Relaxed structures from a DFT study of one Cl2 molecule on free-standing monolayer h-BN with a four-atom hole (one N and its three neighbours) whose 6 rim atoms are replaced by O

They can include metastable forms, forms that only their symmetry keeps from distorting, and reference structures, such as a clean host or a free molecule. Many lattices were held, and may come from another functional. Learned potentials proposed many of the starting structures, and made any amorphous part.

A sheet (33 B, 2 Cl, 29 N and 6 O atoms), relaxed in r2SCAN+rVV10:
70
Lattice="14.9898 0 0 -7.4949 12.9816 0 0 0 14" pbc="T T F"
B 11.279 0.666 5.434
N 11.305 2.123 5.423
N 8.759 2.156 5.449
O -1.203 2.251 5.409
B -0.003 2.917 5.444
B 10.03 2.858 5.432
B 12.551 2.874 5.418
N -2.491 4.321 5.427
N 7.495 4.322 5.441
N 10.002 4.31 5.424
B 8.747 5.044 5.428
B 11.246 5.039 5.425
B -1.251 5.058 5.446
N 6.251 6.499 5.445
N 8.739 6.499 5.419
N 11.241 6.484 5.428
B -2.499 7.206 5.447
B 7.495 7.249 5.424
B 9.992 7.212 5.419
N -4.993 8.656 5.414
N 7.495 8.721 5.409
B -3.736 9.361 5.435
B 6.221 9.427 5.425
B 8.77 9.425 5.398
O -6.142 10.806 5.377
N -3.722 10.798 5.44
O 6.145 10.808 5.401
B -4.965 11.512 5.415
B 4.967 11.516 5.434
O -4.943 12.89 5.428
O 4.943 12.891 5.409
B 3.713 0.666 5.453
B 6.241 0.714 5.472
B 8.75 0.714 5.467
N 3.684 2.122 5.466
O 1.201 2.246 5.469
N 6.231 2.156 5.464
B 2.438 2.874 5.47
B 4.96 2.858 5.466
B 7.495 2.877 5.452
N 2.49 4.32 5.476
N 4.987 4.31 5.465
N 0 4.352 5.455
B 3.744 5.039 5.474
B 6.244 5.044 5.451
B 1.251 5.058 5.475
N -1.25 6.493 5.46
N 1.251 6.493 5.487
N 3.75 6.484 5.48
B 0 7.21 5.482
B 2.5 7.206 5.491
B 4.999 7.212 5.463
N -2.492 8.644 5.455
N 0.001 8.649 5.493
N 2.494 8.644 5.498
N 4.995 8.656 5.461
B -1.246 9.368 5.479
B 1.247 9.369 5.5
B 3.738 9.363 5.482
N -1.242 10.81 5.483
N 1.243 10.81 5.5
N 3.724 10.798 5.479
B -2.485 11.528 5.464
B 0.001 11.535 5.49
B 2.487 11.528 5.485
N -2.504 12.97 5.465
N 0 12.978 5.481
N 2.504 12.97 5.466
Cl 0.223 0.126 7.448
Cl 6.394 12.207 8.623

A sheet (33 B, 2 Cl, 29 N and 6 O atoms), relaxed in r2SCAN+rVV10:
70
Lattice="14.9898 0 0 -7.4949 12.9816 0 0 0 14" pbc="T T F"
B 11.272 0.668 5.412
N 11.297 2.124 5.398
O 1.193 2.248 5.432
N 8.751 2.158 5.431
O -1.211 2.253 5.372
B -0.011 2.919 5.414
B 2.43 2.876 5.449
B 7.488 2.878 5.437
B 10.023 2.86 5.413
B 12.544 2.876 5.391
N 7.487 4.324 5.428
N 9.995 4.312 5.409
N 12.492 4.323 5.41
N -0.007 4.354 5.439
B 6.236 5.046 5.44
B 8.739 5.046 5.417
B 11.239 5.041 5.414
B -1.259 5.06 5.434
N 6.244 6.501 5.438
N 8.731 6.501 5.414
N 11.233 6.486 5.425
B -2.507 7.208 5.448
B 9.985 7.213 5.419
B 7.488 7.251 5.42
N 7.488 8.722 5.407
N 9.989 8.657 5.419
B -3.743 9.363 5.443
B 6.213 9.429 5.419
B 8.763 9.426 5.401
O -6.15 10.808 5.383
N -3.729 10.799 5.449
O 6.138 10.81 5.391
B -4.973 11.514 5.422
B 4.96 11.519 5.42
O -4.951 12.892 5.436
O 4.935 12.893 5.387
N 7.488 -0.001 5.472
B 3.705 0.668 5.451
B 6.233 0.716 5.463
B 8.743 0.716 5.453
N 3.677 2.123 5.454
N 6.223 2.158 5.451
B 4.952 2.86 5.453
N 2.483 4.322 5.461
N 4.98 4.312 5.453
B 3.736 5.041 5.465
B 1.243 5.059 5.463
N -1.258 6.495 5.456
N 1.243 6.495 5.483
N 3.742 6.486 5.475
B -0.007 7.212 5.48
B 2.493 7.208 5.488
B 4.991 7.214 5.459
N -2.499 8.646 5.462
N 2.486 8.647 5.497
N -0.007 8.651 5.494
N 4.987 8.659 5.457
B -1.253 9.37 5.483
B 1.24 9.371 5.499
B 3.73 9.365 5.478
N -1.249 10.812 5.486
N 1.236 10.812 5.496
N 3.716 10.801 5.471
B -2.492 11.529 5.468
B -0.007 11.537 5.487
B 2.48 11.531 5.476
N -2.511 12.972 5.463
N 2.497 12.972 5.451
Cl 0.22 0.125 7.43
Cl 6.35 12.306 8.628

A sheet (33 B, 2 Cl, 29 N and 6 O atoms), relaxed in r2SCAN+rVV10:
70
Lattice="14.9898 0 0 -7.4949 12.9816 0 0 0 14" pbc="T T F"
Cl -7.321 12.979 6.023
O 4.881 12.87 6.508
O 6.1 10.766 6.607
B 4.931 11.498 6.637
B 11.256 0.669 6.696
N 11.302 2.129 6.774
B 10.027 2.865 6.845
B 12.542 2.897 6.841
B 6.21 9.413 6.833
N 3.703 10.793 6.815
B 2.474 11.533 6.844
N 2.488 12.975 6.811
B 8.743 0.722 6.894
N 8.756 2.164 6.898
O -1.209 2.306 6.923
N -2.497 4.341 6.854
N 10 4.317 6.87
B 8.745 5.05 6.925
B -1.255 5.076 6.905
B 11.241 5.051 6.857
N -3.749 6.492 6.873
N -1.251 6.507 6.898
N 8.738 6.504 6.937
B -2.5 7.214 6.89
B 0 7.22 6.938
B 9.993 7.213 6.92
N -2.489 8.649 6.923
N 0 8.657 6.931
N 4.986 8.651 6.915
B -1.244 9.375 6.94
B 1.244 9.375 6.932
B 3.73 9.36 6.895
N 1.237 10.815 6.912
N 7.494 0.004 6.964
B 6.247 0.722 7.049
B 7.494 2.884 6.978
B -0.002 2.958 7.03
N 7.495 4.328 6.975
N 0 4.383 6.981
B 6.244 5.05 7.017
B 1.255 5.076 7.029
N 1.251 6.507 6.99
N 3.749 6.492 7.029
N 6.251 6.503 6.987
B 2.5 7.214 6.995
B 4.997 7.213 6.987
B 7.495 7.254 6.96
N 2.488 8.649 6.95
N -4.986 8.65 6.985
N 7.495 8.727 6.958
B -3.729 9.36 6.996
N -1.237 10.815 6.976
B 0 11.543 6.95
N 6.233 2.163 7.06
B 4.962 2.864 7.123
N 2.496 4.341 7.103
N 4.989 4.317 7.082
B 3.748 5.051 7.078
B 8.781 9.411 7.081
N -3.702 10.792 7.093
B -2.474 11.533 7.067
N -2.488 12.975 7.13
N 3.688 2.129 7.218
O 1.203 2.309 7.182
B 2.446 2.899 7.178
B 3.736 0.667 7.274
O -6.096 10.762 7.319
B -4.928 11.494 7.297
O -4.877 12.863 7.46
Cl 7.32 12.94 7.977

A sheet (33 B, 2 Cl, 29 N and 6 O atoms), relaxed in r2SCAN+rVV10:
70
Lattice="14.9898 0 0 -7.4949 12.9816 0 0 0 14" pbc="T T F"
Cl -6.327 12.313 5.381
Cl 14.769 0.122 6.559
N 7.502 -0.001 8.53
B 6.247 0.717 8.545
B 8.756 0.717 8.538
B 11.284 0.668 8.548
N 11.313 2.124 8.544
N 8.766 2.158 8.548
B 10.037 2.861 8.546
B 12.559 2.877 8.546
N -2.483 4.322 8.537
N 10.01 4.312 8.548
B 11.253 5.042 8.537
B -1.244 5.06 8.535
N -3.742 6.487 8.53
N -1.244 6.495 8.52
N 1.257 6.495 8.546
B -2.493 7.209 8.518
B 0.007 7.213 8.525
B 9.998 7.215 8.546
N -2.486 8.647 8.509
N 2.499 8.646 8.549
N -4.988 8.659 8.547
N 0.006 8.652 8.514
B -3.73 9.365 8.525
B -1.24 9.371 8.508
B 1.253 9.371 8.527
N -3.717 10.801 8.528
N -1.236 10.813 8.509
N 1.249 10.812 8.522
B -2.48 11.531 8.524
B 0.006 11.538 8.518
B 2.492 11.53 8.539
N -2.497 12.973 8.545
N 2.511 12.972 8.539
B 3.717 0.668 8.577
N 3.692 2.125 8.59
O -1.194 2.249 8.557
N 6.238 2.158 8.564
O 1.21 2.253 8.61
B 0.01 2.919 8.574
B 2.445 2.877 8.596
B 4.966 2.86 8.58
B 7.502 2.879 8.561
N 2.498 4.324 8.583
N 4.995 4.313 8.586
N 7.502 4.324 8.571
N 0.007 4.354 8.554
B 3.751 5.042 8.583
B 6.251 5.047 8.582
B 8.753 5.047 8.561
B 1.258 5.06 8.562
N 3.756 6.487 8.578
N 6.258 6.501 8.588
N 8.746 6.501 8.565
B 2.507 7.208 8.558
B 5.005 7.214 8.586
B 7.502 7.252 8.583
N 5 8.658 8.588
N 7.502 8.723 8.594
B 3.743 9.363 8.567
B 6.227 9.427 8.602
B 8.776 9.43 8.58
O -6.139 10.811 8.602
N 3.729 10.8 8.56
O 6.149 10.808 8.619
B -4.961 11.519 8.573
B 4.972 11.514 8.58
O -4.936 12.894 8.6
O 4.951 12.893 8.561
